Relaxed structures: Im-3m W(110) on I4/mmm Hf3Te2(001)

6 cells of W(110) on 3 of Hf3Te2(001), with [1-1-1] along [1-10]; the film is strained by +0.9% and −4.9% in the plane and +1.6% along its normal. The learned potential PET-MAD placed the film on the substrate, for up to three pairs of terminations. DFT then relaxed up to 6 Å on each side of the interface, with the rest of the substrate held and the rest of the film rigid, and the same atoms of each slab alone.

The interface (Hf18Te12W36), relaxed in r2SCAN+rVV10:
66
Lattice="3.6801 3.6801 0 -7.3601 3.6801 0 0 0 43.2" pbc="T T F"
Te -1.835 1.838 7.314
Te -5.515 5.519 7.314
Te -1.835 5.519 7.314
Hf -3.678 3.678 8.636
Hf 0.002 3.678 8.636
Hf -3.678 7.358 8.636
Hf -1.838 1.838 10.319
Hf -5.518 5.518 10.319
Hf -1.838 5.518 10.319
Hf 0 0 12.02
Hf -3.68 3.68 12.02
Hf 0 3.68 12.02
Te -1.84 1.84 13.334
Te 1.84 1.84 13.334
Te -1.84 5.52 13.334
Te 0 0 16.417
Te -3.68 3.68 16.417
Te 0 3.68 16.417
Hf -1.84 1.84 17.732
Hf 1.84 1.84 17.732
Hf -1.84 5.52 17.732
Hf -3.701 3.691 19.434
Hf -0.001 3.68 19.402
Hf -3.658 7.348 19.434
Hf -1.84 1.84 21.108
Hf -5.484 5.521 21.211
Hf -1.876 5.518 21.212
Te 0 3.679 22.316
Te -0.006 0.054 22.375
Te -3.674 3.626 22.376
W -5.518 3.683 24.617
W -3.678 5.523 24.602
W -1.256 0.635 24.726
W 0.615 2.446 24.712
W -2.418 3.052 24.726
W -0.608 4.921 24.711
W -3.988 3.387 26.898
W -7.046 3.98 26.898
W -2.149 5.225 26.904
W -5.205 5.822 26.904
W -0.914 2.764 26.951
W 0.92 4.603 26.951
W -1.223 0.613 29.193
W 0.619 2.451 29.192
W -2.452 3.074 29.193
W -5.517 3.683 29.182
W -0.614 4.916 29.191
W -3.677 5.523 29.18
W 0.31 0.31 31.46
W 2.15 2.15 31.46
W -0.917 2.763 31.46
W -3.984 3.377 31.46
W 0.923 4.603 31.46
W -2.144 5.216 31.46
W -1.222 0.615 33.72
W 0.619 2.455 33.72
W -2.448 3.068 33.72
W -5.515 3.682 33.72
W -0.608 4.908 33.72
W -3.675 5.522 33.72
W -0.909 2.758 35.908
W -3.976 3.372 35.908
W -7.043 3.985 35.908
W 0.931 4.598 35.908
W -2.136 5.212 35.908
W -5.203 5.825 35.908

The strained slab of Im-3m W(110) alone (W36), relaxed in r2SCAN+rVV10:
36
Lattice="3.6801 3.6801 0 -7.3601 3.6801 0 0 0 25.6" pbc="T T F"
W -1.224 0.616 7.17
W 0.616 2.456 7.17
W -2.451 3.069 7.17
W -5.518 3.683 7.17
W -0.611 4.909 7.17
W -3.678 5.523 7.17
W 0.308 0.31 9.385
W 2.148 2.15 9.385
W -0.919 2.763 9.385
W -3.986 3.376 9.385
W 0.921 4.603 9.385
W -2.146 5.216 9.385
W -1.226 0.616 11.668
W 0.614 2.456 11.668
W -2.453 3.07 11.668
W -5.519 3.683 11.668
W -0.613 4.91 11.668
W -3.679 5.523 11.668
W 0.307 0.31 13.934
W 2.147 2.15 13.934
W -0.92 2.763 13.934
W -3.986 3.377 13.934
W 0.921 4.603 13.934
W -2.146 5.216 13.934
W -1.224 0.615 16.194
W 0.616 2.455 16.194
W -2.451 3.068 16.194
W -5.517 3.682 16.194
W -0.61 4.908 16.194
W -3.677 5.522 16.194
W -0.912 2.758 18.381
W -3.979 3.372 18.381
W -7.045 3.985 18.381
W 0.928 4.598 18.381
W -2.139 5.212 18.381
W -5.205 5.825 18.381
